Relaxed surfaces of FeHgAu6Sb12Bi4 (R-3)

Miller indices refer to the conventional cell with roughly a = 9.7 Å, c = 22.9 Å. A slab's termination, or an adsorbate's site, needn't be the most stable one. Unless it was free, the lattice is the bulk crystal's, which may come from another functional.

A (01-12) slab (24 Au, 16 Bi, 4 Fe, 4 Hg and 48 Sb atoms), relaxed in r2SCAN with the first 46 atoms held:
96
Lattice="9.7475 0 0 0 18.9983 0 0 0 26.4472" pbc="T T F"
Bi 4.874 1.598 10.601
Bi 0 6.336 10.609
Bi 4.874 11.097 10.601
Bi 0 15.835 10.609
Sb 8.529 0.376 10.765
Sb 8.529 9.875 10.765
Au 2.437 2.752 11.499
Au 7.311 2.752 11.499
Au 2.437 7.502 11.499
Au 7.311 7.502 11.499
Au 2.437 12.251 11.499
Au 7.311 12.251 11.499
Au 2.437 17.001 11.499
Au 7.311 17.001 11.499
Sb 6.092 5.129 12.233
Sb 6.092 14.628 12.233
Sb 1.154 0.384 12.417
Bi 0 3.906 12.396
Bi 4.874 8.667 12.388
Sb 1.154 9.883 12.417
Bi 0 13.406 12.396
Bi 4.874 18.167 12.388
Sb 3.559 2.778 14.031
Sb 3.559 12.277 14.031
Sb 7.377 1.632 14.113
Sb 2.341 6.478 14.067
Sb 8.532 7.69 14.074
Sb 7.377 11.131 14.113
Sb 2.341 15.977 14.067
Sb 8.532 17.189 14.074
Fe 0 0.503 14.899
Au 4.874 0.503 14.899
Au 0 5.253 14.899
Hg 4.874 5.253 14.899
Fe 0 10.002 14.899
Au 4.874 10.002 14.899
Au 0 14.752 14.899
Hg 4.874 14.752 14.899
Sb 1.216 2.816 15.724
Sb 7.407 4.028 15.731
Sb 2.37 8.874 15.685
Sb 1.216 12.315 15.724
Sb 7.407 13.527 15.731
Sb 2.37 18.373 15.685
Sb 6.188 7.728 15.767
Sb 6.188 17.227 15.767
Sb 7.57 1.004 7.268
Sb 8.884 6.834 7.314
Sb 7.57 10.503 7.268
Sb 8.884 16.333 7.314
Sb 4.283 2.36 7.502
Sb 4.283 11.86 7.502
Sb 2.905 5.566 7.564
Sb 2.905 15.065 7.564
Au 0.367 4.607 8.224
Hg 0.3 9.343 8.155
Au 0.367 14.106 8.224
Hg 0.3 18.842 8.155
Au 5.302 9.356 8.258
Au 5.302 18.855 8.258
Fe 5.157 4.634 8.572
Fe 5.157 14.134 8.572
Sb 7.577 3.488 8.724
Sb 7.577 12.987 8.724
Sb 1.672 2.332 8.818
Sb 6.45 6.963 8.838
Sb 2.857 8.191 8.824
Sb 1.672 11.832 8.818
Sb 6.45 16.462 8.838
Sb 2.857 17.69 8.824
Sb 3.643 5.095 10.71
Sb 3.643 14.594 10.71
Sb 8.948 0.304 17.528
Sb 8.948 9.803 17.528
Bi 5.195 1.444 17.644
Bi 0.336 6.165 17.647
Bi 5.195 10.943 17.644
Bi 0.336 15.664 17.647
Sb 4.044 5.052 17.808
Sb 4.044 14.551 17.808
Au 2.71 2.678 18.147
Au 7.613 7.428 18.147
Au 2.857 7.472 18.112
Au 2.71 12.178 18.147
Au 7.613 16.927 18.147
Au 2.857 16.971 18.112
Au 7.749 2.694 18.163
Au 7.749 12.193 18.163
Sb 1.707 0.301 19.023
Sb 1.707 9.8 19.023
Sb 6.623 5.054 19.108
Sb 6.623 14.554 19.108
Bi 5.215 8.414 19.341
Bi 5.215 17.913 19.341
Bi 0.351 3.655 19.384
Bi 0.351 13.154 19.384

A (01-12) slab (24 Au, 16 Bi, 4 Fe, 4 Hg and 48 Sb atoms, net moment 0.2 μB), relaxed in r2SCAN with the first 40 atoms held:
96
Lattice="9.7475 0 0 0 18.9983 0 0 0 28.0613" pbc="T T F"
Au 2.437 2.752 11.499
Au 7.311 2.752 11.499
Au 2.437 7.502 11.499
Au 7.311 7.502 11.499
Au 2.437 12.251 11.499
Au 7.311 12.251 11.499
Au 2.437 17.001 11.499
Au 7.311 17.001 11.499
Sb 6.092 5.129 12.233
Sb 6.092 14.628 12.233
Sb 1.154 0.384 12.417
Bi 0 3.906 12.396
Bi 4.874 8.667 12.388
Sb 1.154 9.883 12.417
Bi 0 13.406 12.396
Bi 4.874 18.167 12.388
Sb 3.559 2.778 14.031
Sb 3.559 12.277 14.031
Sb 7.377 1.632 14.113
Sb 2.341 6.478 14.067
Sb 8.532 7.69 14.074
Sb 7.377 11.131 14.113
Sb 2.341 15.977 14.067
Sb 8.532 17.189 14.074
Fe 0 0.503 14.899
Au 4.874 0.503 14.899
Au 0 5.253 14.899
Hg 4.874 5.253 14.899
Fe 0 10.002 14.899
Au 4.874 10.002 14.899
Au 0 14.752 14.899
Hg 4.874 14.752 14.899
Sb 1.216 2.816 15.724
Sb 7.407 4.028 15.731
Sb 2.37 8.874 15.685
Sb 1.216 12.315 15.724
Sb 7.407 13.527 15.731
Sb 2.37 18.373 15.685
Sb 6.188 7.728 15.767
Sb 6.188 17.227 15.767
Sb 8.929 6.695 7.242
Sb 4.351 11.722 7.474
Sb 4.347 2.239 7.569
Sb 3.06 5.442 7.613
Sb 2.899 14.845 7.578
Sb 7.78 10.369 7.717
Sb 7.746 0.662 7.767
Hg 0.55 9.082 7.989
Hg 0.574 18.654 8.054
Au 0.506 4.581 8.246
Au 5.395 9.262 8.315
Au 5.268 18.696 8.371
Au 0.492 13.937 8.491
Fe 5.285 4.494 8.654
Fe 5.164 13.988 8.682
Sb 7.732 3.434 8.759
Sb 1.775 11.608 8.779
Sb 7.671 13.057 8.826
Sb 2.928 17.452 8.812
Sb 1.736 2.291 8.853
Sb 6.538 6.845 8.851
Sb 3.021 8.077 8.851
Sb 6.432 16.282 8.915
Bi 9.74 15.873 10.486
Bi 4.88 1.697 10.586
Bi 0.01 6.383 10.576
Bi 4.889 11.216 10.566
Sb 8.389 0.363 10.704
Sb 3.648 5.079 10.711
Sb 8.419 9.872 10.703
Sb 3.645 14.582 10.736
Sb 8.885 0.386 17.531
Sb 8.866 9.998 17.468
Bi 5.08 11.078 17.642
Bi 0.268 15.767 17.634
Bi 5.117 1.512 17.65
Sb 3.962 5.138 17.789
Bi 0.288 6.175 17.832
Sb 4.026 14.677 17.862
Au 2.635 2.766 18.176
Au 7.666 2.781 18.183
Au 2.823 7.567 18.167
Au 7.465 7.638 18.2
Au 2.591 12.338 18.183
Au 7.652 12.331 18.217
Au 7.547 17.002 18.19
Au 2.791 17.086 18.17
Sb 1.597 0.422 19.084
Sb 6.497 5.139 19.103
Sb 1.493 9.778 19.136
Sb 6.555 14.661 19.249
Bi 0.262 13.317 19.423
Bi 5.163 18.003 19.381
Bi 0.252 3.614 19.521
Bi 5.09 8.648 19.46
Sb 9.296 7.849 20.23

A (10-11) slab (24 Au, 16 Bi, 4 Fe, 4 Hg and 48 Sb atoms), relaxed in r2SCAN with the first 42 atoms held:
96
Lattice="9.7475 0 0 0 16.307 0 0 0 30.1942" pbc="T T F"
Sb 1.216 0.588 12.001
Sb 6.092 4.775 12.004
Sb 6.09 8.741 12.001
Sb 1.218 12.929 12.004
Bi 0 6.796 12.116
Bi 4.874 14.949 12.116
Sb 7.407 1.251 13.016
Sb 2.533 9.404 13.016
Au 0 2.62 13.579
Hg 4.874 2.62 13.579
Au 2.437 6.697 13.579
Au 7.311 6.697 13.579
Hg 0 10.774 13.579
Au 4.874 10.774 13.579
Au 2.437 14.85 13.579
Au 7.311 14.85 13.579
Sb 2.341 3.99 14.141
Sb 7.214 12.143 14.141
Bi 4.874 6.598 15.041
Bi 0 14.752 15.041
Sb 3.655 0.465 15.153
Sb 8.532 4.652 15.156
Sb 8.529 8.618 15.153
Sb 3.658 12.806 15.156
Bi 0 1.275 16.082
Sb 6.188 3.261 16.122
Sb 1.154 7.245 16.071
Bi 4.874 9.429 16.082
Sb 1.315 11.415 16.122
Sb 6.028 15.398 16.071
Sb 2.37 3.962 17.032
Sb 7.244 12.116 17.032
Au 2.437 1.163 17.54
Au 7.311 1.163 17.54
Fe 0 5.24 17.54
Au 4.874 5.24 17.54
Au 2.437 9.317 17.54
Au 7.311 9.317 17.54
Au 0 13.394 17.54
Fe 4.874 13.394 17.54
Sb 7.377 6.518 18.048
Sb 2.504 14.672 18.048
Sb 8.875 4.083 7.467
Sb 4.859 6.942 7.461
Sb 4.001 12.236 7.467
Sb 9.733 15.095 7.461
Bi 4.815 4.056 8.106
Bi 9.688 12.21 8.106
Sb 1.176 6.011 8.185
Sb 6.05 14.164 8.185
Sb 1 2.083 8.406
Sb 5.874 10.237 8.406
Sb 7.147 6.909 9.17
Sb 2.273 15.063 9.17
Au 7.23 4.106 9.649
Au 0.001 8.077 9.552
Au 2.356 12.259 9.649
Au 4.875 16.23 9.552
Au 2.485 4.099 9.745
Au 7.359 12.253 9.745
Fe 9.658 0.05 9.787
Fe 4.784 8.203 9.787
Sb 7.308 1.281 10.053
Sb 2.434 9.434 10.053
Sb 3.642 1.918 11.004
Sb 8.516 10.071 11.004
Bi 9.705 3.953 11.072
Sb 3.721 6.168 11.139
Bi 4.832 12.107 11.072
Sb 8.594 14.322 11.139
Sb 8.625 3.271 18.86
Sb 3.752 11.424 18.86
Bi 4.866 1.802 19.029
Sb 3.542 7.267 18.984
Bi 9.74 9.955 19.029
Sb 8.416 15.42 18.984
Sb 1.281 5.602 19.852
Sb 6.154 13.755 19.852
Sb 0.998 1.343 20.063
Sb 5.872 9.496 20.063
Bi 5.065 4.904 20.491
Bi 0.191 13.058 20.491
Au 2.618 3.432 20.909
Sb 7.257 7.06 20.892
Au 7.491 11.586 20.909
Sb 2.383 15.213 20.892
Au 7.132 3.082 21.13
Au 0.119 7.672 21.119
Au 2.258 11.235 21.13
Au 4.993 15.826 21.119
Hg 7.559 0.001 21.981
Hg 2.685 8.154 21.981
Sb 4.705 2.04 22.132
Sb 9.579 10.193 22.132
Bi 9.341 2.16 22.54
Bi 4.467 10.313 22.54

A (0001) slab (12 Au, 8 Bi, 2 Fe, 2 Hg and 24 Sb atoms, net moment 0.6 μB), relaxed in r2SCAN with the first 23 atoms held:
48
Lattice="9.7475 0 0 -4.8738 8.4416 0 0 0 30.1632" pbc="T T F"
Fe 0 0 11.454
Au 4.874 0 11.454
Au -2.437 4.221 11.454
Au 2.437 4.221 11.454
Bi 4.874 2.814 11.866
Sb 1.154 2.071 12.829
Sb -3.658 6.407 12.829
Sb 2.504 8.406 12.829
Sb -1.218 3.406 13.801
Sb 2.533 5.683 13.801
Sb -1.315 7.794 13.801
Bi 4.874 2.814 14.883
Au 2.437 1.407 15.281
Au 7.311 1.407 15.281
Hg 0 5.628 15.281
Au 4.874 5.628 15.281
Bi 0 0 15.679
Sb 1.315 3.462 16.76
Sb -2.533 5.572 16.76
Sb 1.218 7.849 16.76
Sb 3.72 0.743 17.732
Sb 7.244 2.85 17.732
Sb 3.658 4.849 17.732
Bi 0 5.628 7.433
Bi 0 0 8.123
Au 0.071 2.981 8.298
Au -2.328 6.889 8.298
Au 2.257 7.013 8.298
Sb 5.831 0.861 9.012
Sb 2.704 2.961 9.012
Sb 6.086 4.619 9.012
Sb 2.374 0.347 10.229
Sb 8.26 1.882 10.229
Sb 3.988 6.212 10.229
Bi 0 5.628 10.596
Bi 0 0 18.759
Fe 4.874 2.814 19.002
Au -0.034 2.862 19.089
Au -2.378 7.041 19.089
Au 2.413 6.981 19.089
Bi 0 5.628 20.233
Sb 6.064 0.848 20.373
Sb 2.576 2.766 20.373
Sb 5.981 4.828 20.373
Sb -1.597 3.085 21.374
Sb 3.001 5.516 21.374
Sb -1.404 8.283 21.374
Hg 0 0 22.205

A (02-21) slab (24 Au, 16 Bi, 4 Fe, 4 Hg and 48 Sb atoms, net moment 0.1 μB), relaxed in r2SCAN with the first 46 atoms held:
96
Lattice="9.7475 0 0 4.8738 15.5617 0 0 0 30.678" pbc="T T F"
Sb 6.188 6.119 11.545
Sb 7.377 9.902 11.545
Au 2.437 0.763 11.758
Au 7.311 0.763 11.758
Au 4.874 8.544 11.758
Fe 9.748 8.544 11.758
Sb 2.37 7.186 11.972
Sb 3.559 10.969 11.971
Sb 3.655 3.219 12.135
Bi 9.748 4.389 12.522
Bi 9.748 1.423 13.067
Sb 10.964 10.264 13.511
Sb 6.028 2.504 13.624
Sb 12.088 14.281 13.621
Au 2.437 5.035 13.834
Au 7.311 5.035 13.834
Hg 4.874 12.816 13.834
Au 9.748 12.816 13.834
Sb 8.593 7.566 14.043
Sb 7.407 11.351 14.047
Sb 8.532 15.368 14.157
Bi 4.874 8.647 14.6
Bi 4.874 5.681 15.145
Sb 10.966 6.852 15.532
Sb 2.504 2.885 15.696
Sb 6.188 14.663 15.696
Fe 4.874 1.526 15.909
Au 9.748 1.526 15.909
Au 7.311 9.307 15.909
Au 12.184 9.307 15.909
Sb 7.244 0.168 16.123
Sb 8.433 3.952 16.122
Sb 13.403 11.763 16.286
Bi 9.748 12.933 16.673
Bi 9.748 9.967 17.219
Sb 6.09 3.246 17.662
Sb 7.214 7.264 17.772
Sb 6.028 11.048 17.776
Au 4.874 5.798 17.985
Hg 9.748 5.798 17.985
Au 7.311 13.579 17.985
Au 12.184 13.579 17.985
Sb 3.72 0.549 18.194
Sb 2.533 4.333 18.198
Sb 3.658 8.351 18.308
Bi 9.748 1.63 18.751
Sb 8.613 11.424 6.54
Sb 11.268 12.499 7.09
Sb 7.846 13.948 7.502
Sb 8.112 0.435 7.587
Au 10.375 15.004 7.627
Sb 7.153 7.108 7.814
Sb 4.295 1.932 7.913
Bi 4.812 11.819 8.044
Au 7.832 9.634 8.323
Au 11.949 7.682 8.463
Fe 5.571 14.61 8.655
Bi 4.87 8.657 8.877
Sb 1.654 1.506 9.178
Sb 10.431 9.594 9.415
Sb 7.813 2.514 9.636
Hg 5.342 4.098 9.58
Sb 2.66 5.351 9.624
Au 12.066 11.813 9.633
Au 7.281 12.048 9.632
Au 10.101 3.945 9.653
Sb 13.085 14.357 9.98
Sb 8.722 6.53 10.164
Bi 4.869 0.299 10.47
Bi 9.684 12.792 10.931
Sb 6.085 13.946 11.197
Bi 4.881 14.175 19.252
Sb 10.914 15.332 19.696
Sb 11.032 7.879 19.91
Au 2.547 2.153 20.045
Au 7.254 2.217 19.983
Fe 4.632 10.192 19.999
Au 9.567 10.333 20.091
Sb 12.05 11.699 20.11
Sb 7.092 8.991 20.199
Sb 8.701 4.517 20.48
Sb 8.132 12.889 20.465
Bi 4.898 5.609 20.872
Au 7.465 6.659 21.528
Bi 4.967 2.675 21.607
Sb 5.599 12.063 21.601
Sb 7.263 15.517 21.822
Au 2.27 6.106 21.881
Sb 3.288 8.79 21.934
Sb 1.167 3.499 22.002
Au 4.605 14.683 22.115
Sb 8.487 1.629 22.418
Hg 9.89 14.67 22.554
Sb 12.189 13.122 22.699
Bi 10.425 9.995 22.783
Bi 9.665 7 23.173
